Relaxed point defects in PaAlO4 (I41/a)

Each is one defect in a periodic cell, named by the atoms that it adds and removes. Nearby atoms may have rearranged, and its site needn't be the most stable one. Unless it was free, the lattice is the bulk crystal's, which may come from another functional.

Si in place of one Al atom (Al9O40Pa10Si, charge +1), loosely relaxed in r2SCAN:
60
Lattice="-7.529 -2.5097 5.4836 -7.529 -2.5097 -5.4836 2.5097 -7.529 5.4836" pbc="T T T"
O -8.367 -5.081 -2.251
O -6.681 -2.439 -2.247
Al -7.532 -3.756 -1.373
Pa -5.036 -6.269 -1.336
O -11.232 -4.605 -0.489
O -6.212 -4.582 -0.481
O -3.848 -2.921 -0.501
O -11.221 -7.124 0.501
O -6.212 -7.109 0.499
O -13.863 -5.439 0.501
O -8.851 -5.427 0.496
O -3.836 -5.422 0.504
O -1.182 -2.105 0.502
Pa -10.033 -8.797 1.343
Pa -10.039 -3.759 1.339
Pa -5.027 -8.783 1.363
Al -12.539 -6.278 1.374
Al -7.536 -6.273 1.374
Al -2.508 -6.268 1.366
Pa -5.021 -3.763 1.402
Al -2.511 -1.262 1.365
O -6.694 -9.976 2.239
O -8.383 -7.599 2.237
O -3.343 -7.594 2.242
O -1.66 -4.952 2.241
O -11.697 -4.948 2.24
O -6.696 -4.946 2.247
O -3.355 -2.579 2.242
O -13.378 -7.602 2.25
O -9.222 -9.979 3.222
O -10.885 -7.614 3.242
O -5.866 -7.601 3.24
O -0.819 -7.593 3.221
O -4.181 -4.96 3.23
O -9.194 -4.938 3.239
O 0.824 -4.929 3.252
O -5.846 -2.605 3.254
Al -10.046 -11.301 4.113
Pa -7.546 -8.802 4.073
Pa -2.497 -8.768 4.092
Al -10.038 -6.276 4.113
Al -5.016 -6.282 4.11
Al 0.005 -6.271 4.114
Pa -7.512 -3.776 4.147
Pa -2.513 -3.764 4.108
O -11.362 -10.45 4.986
O -6.366 -10.465 4.969
O -8.7 -7.123 4.985
O -3.674 -7.102 4.971
O 1.322 -7.124 4.982
O -6.337 -5.458 5.002
O -1.32 -5.435 4.991
O -8.71 -9.617 5.977
O -3.829 -9.573 6.008
O -6.209 -8 6.01
O -1.327 -7.953 5.976
Si -5.018 -8.786 6.855
Pa -7.524 -6.266 6.881
O -5.807 -9.976 7.699
O -4.232 -7.594 7.698

Si in place of one Al atom (Al9O40Pa10Si, charge -1), loosely relaxed in r2SCAN:
60
Lattice="-7.529 -2.5097 5.4836 -7.529 -2.5097 -5.4836 2.5097 -7.529 5.4836" pbc="T T T"
O -8.367 -5.084 -2.249
O -6.705 -2.458 -2.238
Al -7.545 -3.77 -1.365
Pa -5.04 -6.277 -1.339
O -11.246 -4.607 -0.479
O -6.227 -4.581 -0.475
O -3.841 -2.943 -0.486
O -11.241 -7.118 0.496
O -6.219 -7.106 0.508
O -13.871 -5.461 0.504
O -8.847 -5.449 0.496
O -3.827 -5.449 0.5
O -1.199 -2.098 0.5
Pa -10.032 -8.79 1.356
Pa -5.024 -8.791 1.377
Al -12.551 -6.287 1.378
Al -7.538 -6.278 1.381
Al -2.51 -6.28 1.372
Pa -10.046 -3.781 1.365
Pa -5.026 -3.782 1.395
Al -2.518 -1.269 1.371
O -6.71 -9.989 2.245
O -3.338 -7.599 2.245
O -11.721 -4.969 2.249
O -13.372 -7.611 2.256
O -8.366 -7.598 2.25
O -6.714 -4.956 2.257
O -1.677 -4.971 2.254
O -3.351 -2.578 2.254
O -9.236 -9.994 3.23
O -10.878 -7.608 3.242
O -5.856 -7.599 3.245
O -0.813 -7.594 3.227
O -9.213 -4.962 3.24
O -4.19 -4.974 3.232
O 0.809 -4.941 3.251
O -5.841 -2.609 3.257
Al -10.049 -11.312 4.119
Pa -7.541 -8.798 4.091
Pa -2.508 -8.785 4.089
Al -10.045 -6.283 4.12
Al -5.016 -6.287 4.116
Al -0.001 -6.274 4.115
Pa -7.532 -3.783 4.137
Pa -2.514 -3.772 4.116
O -11.362 -10.471 4.99
O -6.37 -10.488 4.983
O -8.723 -7.116 4.999
O -3.684 -7.101 4.98
O 1.308 -7.115 4.992
O -6.334 -5.476 5.007
O -1.315 -5.449 4.998
O -8.714 -9.613 5.982
O -3.843 -9.569 6.007
O -6.201 -8.016 6.009
O -1.331 -7.977 5.979
Si -5.022 -8.793 6.863
Pa -7.537 -6.273 6.878
O -5.804 -9.974 7.712
O -4.244 -7.61 7.712

Si in place of one Al atom (Al9O40Pa10Si, atomic moments summing to 1 μB), loosely relaxed in r2SCAN:
60
Lattice="-7.529 -2.5097 5.4836 -7.529 -2.5097 -5.4836 2.5097 -7.529 5.4836" pbc="T T T"
O -8.37 -5.08 -2.253
O -6.696 -2.444 -2.251
Al -7.537 -3.76 -1.374
Pa -5.027 -6.263 -1.348
O -11.237 -4.608 -0.494
O -6.221 -4.58 -0.482
O -3.841 -2.929 -0.494
O -11.23 -7.112 0.491
O -6.207 -7.111 0.507
O -13.868 -5.438 0.506
O -8.844 -5.441 0.485
O -3.831 -5.435 0.5
O -1.186 -2.095 0.499
Pa -10.035 -8.787 1.35
Pa -5.019 -8.784 1.372
Al -12.543 -6.276 1.375
Al -7.533 -6.274 1.374
Al -2.507 -6.268 1.367
Pa -10.04 -3.766 1.35
Pa -5.023 -3.77 1.391
Al -2.51 -1.261 1.365
O -6.693 -9.973 2.233
O -8.367 -7.597 2.241
O -3.343 -7.594 2.236
O -11.712 -4.953 2.245
O -6.701 -4.951 2.247
O -3.346 -2.574 2.248
O -13.374 -7.597 2.25
O -1.672 -4.955 2.251
O -9.225 -9.986 3.221
O -10.876 -7.604 3.235
O -5.851 -7.597 3.231
O -0.817 -7.585 3.226
O -4.178 -4.962 3.232
O -9.201 -4.95 3.236
O 0.818 -4.929 3.253
O -5.838 -2.602 3.251
Al -10.046 -11.302 4.113
Pa -7.54 -8.789 4.089
Pa -2.5 -8.779 4.088
Al -10.04 -6.276 4.113
Al -5.011 -6.282 4.11
Al 0.005 -6.268 4.114
Pa -7.522 -3.78 4.137
Pa -2.511 -3.765 4.114
O -11.361 -10.462 4.993
O -6.367 -10.475 4.969
O -8.712 -7.112 4.991
O -3.673 -7.096 4.971
O 1.32 -7.107 4.994
O -6.327 -5.462 5.002
O -1.315 -5.435 4.991
O -8.715 -9.608 5.975
O -3.835 -9.564 6.001
O -6.2 -8.003 6
O -1.323 -7.96 5.974
Si -5.019 -8.784 6.853
Pa -7.524 -6.272 6.874
O -5.799 -9.965 7.707
O -4.238 -7.602 7.707
